Relaxed crystal structures

MgAl2Se2S2 (R-3m), relaxed in r2SCAN:
{"group": "R-3m", "cell": {"a": 3.813, "c": 38.503}, "sites": [["Mg", "3a", 0, 0, 0], ["Al", "6c", 0, 0, 0.2423], ["Se", "6c", 0, 0, 0.1192], ["S", "6c", 0, 0, 0.2984]]}

Mg3Al2Si3O12 (Ia-3d), relaxed in r2SCAN:
{"group": "Ia-3d", "cell": {"a": 11.449}, "sites": [["Mg", "24c", 0.125, 0, 0.25], ["Al", "16a", 0, 0, 0], ["Si", "24d", 0.375, 0, 0.25], ["O", "96h", 0.033, 0.5506, 0.3467]]}

Mg3Al2Ge3O12 (Ia-3d), relaxed in r2SCAN:
{"group": "Ia-3d", "cell": {"a": 11.741}, "sites": [["Mg", "24c", 0.125, 0, 0.25], ["Al", "16a", 0, 0, 0], ["Ge", "24d", 0.375, 0, 0.25], ["O", "96h", 0.0275, 0.5523, 0.3498]]}
